Relaxed structures: Immm Na2PtO2(001) on R-3m Bi2GeTe4(0001)

5 cells of Na2PtO2(001) on 4 of Bi2GeTe4(0001), with [010] along [1-210]; the film is strained by −4.3% and −4.5% in the plane and +4.0% along its normal. The learned potential PET-MAD placed the film on the substrate, for up to three pairs of terminations. DFT then relaxed up to 6 Å on each side of the interface, with the rest of the substrate held and the rest of the film rigid, and the same atoms of each slab alone.

The interface (16 Bi, 8 Ge, 40 Na, 40 O, 20 Pt and 32 Te atoms), relaxed in r2SCAN+rVV10:
156
Lattice="4.3326 0 0 0 15.0085 0 0 0 60.48" pbc="T T F"
Te 2.169 1.252 7.285
Te 0.003 5.005 7.285
Te 2.169 8.757 7.285
Te 0.003 12.509 7.285
Bi 0.006 0.001 9.027
Bi 2.172 3.754 9.027
Bi 0.006 7.506 9.027
Bi 2.172 11.258 9.027
Te 0.002 2.503 11.135
Te 2.168 6.255 11.135
Te 0.002 10.007 11.135
Te 2.168 13.759 11.135
Ge 2.166 1.251 12.772
Ge 0 5.003 12.772
Ge 2.166 8.755 12.772
Ge 0 12.507 12.772
Te 0 0 14.419
Te 2.166 3.752 14.419
Te 0 7.504 14.419
Te 2.166 11.256 14.419
Bi 0 2.501 16.512
Bi 2.166 6.254 16.512
Bi 0 10.006 16.512
Bi 2.166 13.758 16.512
Te 2.166 1.251 18.258
Te 0 5.003 18.258
Te 2.166 8.755 18.258
Te 0 12.507 18.258
Te 0 0 21.379
Te 2.166 3.752 21.379
Te 0 7.504 21.379
Te 2.166 11.256 21.379
Bi 0 2.501 23.125
Bi 2.166 6.254 23.125
Bi 0 10.006 23.125
Bi 2.166 13.758 23.125
Te 2.166 1.251 25.218
Te 0 5.003 25.218
Te 2.166 8.755 25.218
Te 0 12.507 25.218
Ge 0 0 26.865
Ge 2.166 3.752 26.865
Ge 0 7.504 26.865
Ge 2.166 11.256 26.865
Te 0.006 2.49 28.535
Te 4.331 9.996 28.547
Te 2.176 13.748 28.538
Te 2.179 6.238 28.556
Bi 2.235 1.282 30.59
Bi 4.289 4.978 30.57
Bi 2.216 8.766 30.594
Bi 4.298 12.512 30.565
Te 0.036 0.011 32.327
Te 0.018 7.47 32.326
Te 2.178 3.726 32.389
Te 2.168 11.255 32.359
Na 3.73 2.178 35.049
Na 3.674 5.274 35.079
Na 3.973 11.286 35.098
Na 3.539 8.317 35.234
Na 3.382 14.182 35.194
O 1.553 1.59 35.58
O 1.505 4.632 35.593
O 1.38 7.634 35.636
O 1.786 10.599 35.648
O 1.229 13.57 35.61
Pt 1.364 0.106 36.936
Pt 1.533 3.113 36.921
Pt 1.448 6.125 36.96
Pt 1.512 9.127 36.997
Pt 1.553 12.118 36.977
O 1.511 1.609 38.298
O 1.499 4.601 38.312
O 1.341 13.624 38.329
O 1.391 7.612 38.355
O 1.645 10.629 38.365
Na 3.667 1.617 38.629
Na 3.663 4.614 38.631
Na 3.577 7.615 38.669
Na 3.78 10.622 38.659
Na 3.537 13.619 38.659
Na 1.453 0.123 40.083
Na 1.492 3.107 40.076
Na 1.463 6.099 40.092
Na 1.5 9.117 40.11
Na 1.485 12.13 40.106
O 3.623 0.114 40.445
O 3.656 3.114 40.444
O 3.631 6.114 40.447
O 3.651 12.121 40.45
O 3.664 9.118 40.45
Pt 3.644 1.614 41.815
Pt 3.644 4.615 41.815
Pt 3.644 7.617 41.815
Pt 3.644 10.619 41.815
Pt 3.644 13.621 41.815
O 3.642 0.111 43.193
O 3.642 3.113 43.193
O 3.642 6.115 43.193
O 3.642 9.117 43.193
O 3.642 12.118 43.193
Na 1.476 0.115 43.539
Na 1.476 3.117 43.539
Na 1.476 6.119 43.539
Na 1.476 9.12 43.539
Na 1.476 12.122 43.539
Na 3.645 1.614 44.958
Na 3.645 4.616 44.958
Na 3.645 7.618 44.958
Na 3.645 10.619 44.958
Na 3.645 13.621 44.958
O 1.479 1.612 45.302
O 1.479 4.614 45.302
O 1.479 7.616 45.302
O 1.479 10.617 45.302
O 1.479 13.619 45.302
Pt 1.478 0.113 46.68
Pt 1.478 3.115 46.68
Pt 1.478 6.116 46.68
Pt 1.478 9.118 46.68
Pt 1.478 12.12 46.68
O 1.475 1.612 48.058
O 1.475 4.614 48.058
O 1.475 7.616 48.058
O 1.475 10.617 48.058
O 1.475 13.619 48.058
Na 3.642 1.616 48.429
Na 3.642 4.618 48.429
Na 3.642 7.62 48.429
Na 3.642 10.621 48.429
Na 3.642 13.623 48.429
Na 1.477 0.111 49.819
Na 1.477 3.113 49.819
Na 1.477 6.114 49.819
Na 1.477 9.116 49.819
Na 1.477 12.118 49.819
O 3.643 0.116 50.208
O 3.643 3.117 50.208
O 3.643 6.119 50.208
O 3.643 9.121 50.208
O 3.643 12.122 50.208
Pt 3.642 1.617 51.593
Pt 3.642 4.619 51.593
Pt 3.642 7.621 51.593
Pt 3.642 10.623 51.593
Pt 3.642 13.624 51.593
O 3.648 0.116 52.957
O 3.648 3.118 52.957
O 3.648 6.119 52.957
O 3.648 9.121 52.957
O 3.648 12.123 52.957
Na 1.483 0.126 53.178
Na 1.483 3.128 53.178
Na 1.483 6.129 53.178
Na 1.483 9.131 53.178
Na 1.483 12.133 53.178

The strained slab of Immm Na2PtO2(001) alone (40 Na, 40 O and 20 Pt atoms), relaxed in r2SCAN+rVV10:
100
Lattice="4.3326 0 0 0 15.0085 0 0 0 32" pbc="T T F"
Na 3.675 2.088 7.08
Na 3.644 5.088 7.083
Na 3.622 8.09 7.08
Na 3.682 11.089 7.084
Na 3.634 14.093 7.082
O 1.509 1.625 7.313
O 1.479 4.627 7.313
O 1.454 7.629 7.313
O 1.517 10.63 7.314
O 1.467 13.632 7.314
Pt 1.481 0.137 8.689
Pt 1.498 3.139 8.689
Pt 1.471 6.141 8.689
Pt 1.478 9.142 8.689
Pt 1.496 12.144 8.689
O 1.5 1.635 10.071
O 1.485 4.637 10.071
O 1.463 7.638 10.071
O 1.504 10.64 10.071
O 1.472 13.641 10.071
Na 3.664 1.618 10.444
Na 3.651 4.621 10.444
Na 3.633 7.623 10.445
Na 3.666 10.625 10.444
Na 3.641 13.625 10.443
Na 1.485 0.131 11.852
Na 1.488 3.132 11.852
Na 1.478 6.133 11.852
Na 1.484 9.135 11.852
Na 1.485 12.138 11.854
O 3.651 0.12 12.21
O 3.654 3.122 12.21
O 3.646 6.124 12.21
O 3.65 9.126 12.21
O 3.652 12.127 12.21
Pt 3.648 1.622 13.583
Pt 3.648 4.623 13.583
Pt 3.648 7.625 13.583
Pt 3.648 10.627 13.583
Pt 3.648 13.629 13.583
O 3.646 0.119 14.961
O 3.646 3.121 14.961
O 3.646 6.123 14.961
O 3.646 9.125 14.961
O 3.646 12.126 14.961
Na 1.48 0.123 15.307
Na 1.48 3.125 15.307
Na 1.48 6.127 15.307
Na 1.48 9.128 15.307
Na 1.48 12.13 15.307
Na 3.649 1.622 16.725
Na 3.649 4.624 16.725
Na 3.649 7.626 16.725
Na 3.649 10.627 16.725
Na 3.649 13.629 16.725
O 1.483 1.62 17.07
O 1.483 4.622 17.07
O 1.483 7.624 17.07
O 1.483 10.625 17.07
O 1.483 13.627 17.07
Pt 1.482 0.121 18.448
Pt 1.482 3.123 18.448
Pt 1.482 6.124 18.448
Pt 1.482 9.126 18.448
Pt 1.482 12.128 18.448
O 1.48 1.62 19.826
O 1.48 4.622 19.826
O 1.48 7.624 19.826
O 1.48 10.625 19.826
O 1.48 13.627 19.826
Na 3.646 1.624 20.197
Na 3.646 4.626 20.197
Na 3.646 7.627 20.197
Na 3.646 10.629 20.197
Na 3.646 13.631 20.197
Na 1.482 0.119 21.587
Na 1.482 3.121 21.587
Na 1.482 6.122 21.587
Na 1.482 9.124 21.587
Na 1.482 12.126 21.587
O 3.647 0.124 21.976
O 3.647 3.125 21.976
O 3.647 6.127 21.976
O 3.647 9.129 21.976
O 3.647 12.13 21.976
Pt 3.646 1.625 23.361
Pt 3.646 4.627 23.361
Pt 3.646 7.629 23.361
Pt 3.646 10.63 23.361
Pt 3.646 13.632 23.361
O 3.653 0.124 24.725
O 3.653 3.126 24.725
O 3.653 6.127 24.725
O 3.653 9.129 24.725
O 3.653 12.131 24.725
Na 1.487 0.134 24.946
Na 1.487 3.136 24.946
Na 1.487 6.137 24.946
Na 1.487 9.139 24.946
Na 1.487 12.141 24.946
